Relaxed surfaces of Sr3Ge2P2 (P21/m)

Miller indices refer to the conventional cell with roughly a = 10.0 Å, b = 4.2 Å, c = 11.5 Å, beta = 121.0°. A slab's termination, or an adsorbate's site, needn't be the most stable one. Unless it was free, the lattice is the bulk crystal's, which may come from another functional.

A (20-1) slab (12 Ge, 12 P and 18 Sr atoms), relaxed in r2SCAN+rVV10:
42
Lattice="4.2214 0 0 0 20.4752 0 0 0 28.6434" pbc="T T F"
Sr 1.055 9.28 8.084
Sr 3.166 13.803 8.053
Ge 3.166 6.683 8.379
P 1.055 15.623 9.025
Sr 1.055 2.924 9.192
P 1.055 11.974 9.151
Ge 1.055 19.977 9.244
P 3.166 4.88 9.871
P 3.166 8.519 9.896
Sr 3.166 17.561 9.899
Ge 3.166 0.645 10.107
Ge 1.055 13.869 10.551
Sr 1.055 6.804 11.057
Sr 3.166 11.116 11.252
Sr 1.055 20.457 12.615
Sr 3.166 4.033 12.844
Ge 3.166 17.506 13.118
Ge 1.055 10.389 13.808
Sr 1.055 13.94 13.796
P 1.055 6.022 13.917
P 1.055 2.44 14.203
P 3.166 19.416 14.44
P 3.166 15.834 14.727
Sr 3.166 7.916 14.847
Ge 3.166 11.467 14.835
Ge 1.055 4.35 15.526
Sr 1.055 17.823 15.799
Sr 3.166 1.399 16.028
Sr 1.055 10.74 17.391
Sr 3.166 15.052 17.587
Ge 3.166 7.987 18.092
Ge 1.055 0.736 18.537
Sr 1.055 4.295 18.745
P 1.055 13.336 18.748
P 1.055 16.976 18.773
Ge 3.166 1.879 19.4
P 3.166 9.882 19.492
Sr 3.166 18.932 19.452
P 3.166 6.233 19.619
Ge 1.055 15.173 20.264
Sr 1.055 8.053 20.591
Sr 3.166 12.576 20.559

A (10-1) slab (8 Ge, 8 P and 12 Sr atoms), relaxed in r2SCAN+rVV10:
28
Lattice="4.2214 0 0 0 10.696 0 0 0 33.5047" pbc="T T F"
Sr 3.166 5.099 7.788
P 1.055 2.995 8.13
P 1.055 6.439 9.431
Sr 3.166 1.493 9.62
Ge 1.055 4.215 10.141
Sr 3.166 7.738 11.121
Ge 1.055 10.428 11.525
Ge 3.166 0.311 12.891
Sr 1.055 2.982 13.074
Ge 3.166 6.386 14.047
P 3.166 4.186 14.789
Sr 1.055 9.327 14.838
P 3.166 7.577 16.032
Sr 1.055 5.513 16.591
Sr 3.166 2.067 16.914
P 1.055 0.003 17.472
P 1.055 3.394 18.715
Sr 3.166 8.95 18.666
Ge 1.055 1.195 19.458
Sr 3.166 4.598 20.43
Ge 1.055 7.269 20.614
Ge 3.166 7.848 21.979
Sr 1.055 10.539 22.384
Ge 3.166 3.365 23.364
Sr 1.055 6.087 23.885
P 3.166 1.141 24.074
P 3.166 4.585 25.374
Sr 1.055 2.481 25.717

A (10-2) slab (8 Ge, 8 P and 12 Sr atoms), relaxed in r2SCAN+rVV10 with the first 14 atoms held:
28
Lattice="4.2214 0 0 0 16.6125 0 0 0 28.4373" pbc="T T F"
Sr 1.055 2.107 12.049
Ge 3.166 8.758 11.975
Ge 1.055 13.56 12.047
Sr 1.055 6.256 12.724
P 1.055 15.789 12.683
P 3.166 4.124 12.761
Sr 1.055 10.822 13.643
Sr 3.166 15.857 14.794
Sr 3.166 3.81 15.713
P 1.055 5.942 15.676
P 3.166 10.889 15.755
Sr 3.166 7.958 16.389
Ge 3.166 13.118 16.39
Ge 1.055 1.308 16.462
Sr 1.055 3.487 8.384
P 3.166 2.027 9.681
P 1.055 13.625 9.701
Sr 3.166 11.545 9.971
Sr 3.166 15.641 10.412
Ge 3.166 4.326 10.492
Ge 1.055 9.131 10.612
Ge 3.166 0.934 17.825
Ge 1.055 5.74 17.945
Sr 1.055 11.037 18.025
Sr 1.055 15.133 18.466
P 3.166 13.053 18.737
P 1.055 8.039 18.756
Sr 3.166 6.578 20.053

A (001) slab (16 Ge, 16 P and 24 Sr atoms), relaxed in r2SCAN+rVV10 with the first 32 atoms held:
56
Lattice="8.4429 0 0 0 9.7426 0 0 0 35.114" pbc="T T F"
Sr 3.166 6.752 12.051
Sr 7.387 6.752 12.051
Sr 1.055 2.991 12.928
Sr 5.277 2.991 12.928
Ge 1.055 9.191 12.985
Ge 5.277 9.191 12.985
P 3.166 4.703 14.199
P 7.387 4.703 14.199
Sr 3.166 0.066 15.565
Sr 7.387 0.066 15.565
Ge 3.166 3.21 15.971
Ge 7.387 3.21 15.971
Sr 1.055 5.866 15.994
Sr 5.277 5.866 15.994
P 1.055 8.575 17.28
P 5.277 8.575 17.28
P 3.166 4.589 17.834
P 7.387 4.589 17.834
Ge 1.055 0.211 19.143
Ge 5.277 0.211 19.143
Sr 3.166 7.298 19.12
Sr 7.387 7.298 19.12
Sr 1.055 3.354 19.549
Sr 5.277 3.354 19.549
P 1.055 8.461 20.915
P 5.277 8.461 20.915
Ge 3.166 3.972 22.129
Ge 7.387 3.972 22.129
Sr 3.166 0.43 22.186
Sr 7.387 0.43 22.186
Sr 1.055 6.411 23.063
Sr 5.277 6.411 23.063
Ge 2.844 7.422 8.527
Sr 7.438 4.466 8.969
Ge 5.118 6.793 9.02
Sr 3.113 4.273 9.071
Sr 5.148 0.128 9.74
P 1.123 6.322 9.841
Sr 1.025 9.595 9.773
P 7.41 1.917 10.336
P 3.022 1.949 10.587
P 5.298 5.191 10.704
Ge 7.393 0.586 12.248
Ge 3.149 0.487 12.318
Ge 1.038 2.934 22.796
Ge 5.282 2.835 22.866
P 3.187 7.972 24.41
P 0.912 1.472 24.527
P 5.299 1.503 24.778
Sr 7.357 3.568 25.341
P 7.455 6.841 25.273
Sr 3.037 3.292 25.374
Sr 1.002 8.89 26.043
Ge 3.008 6.37 26.094
Sr 5.328 8.697 26.145
Ge 0.734 5.741 26.587
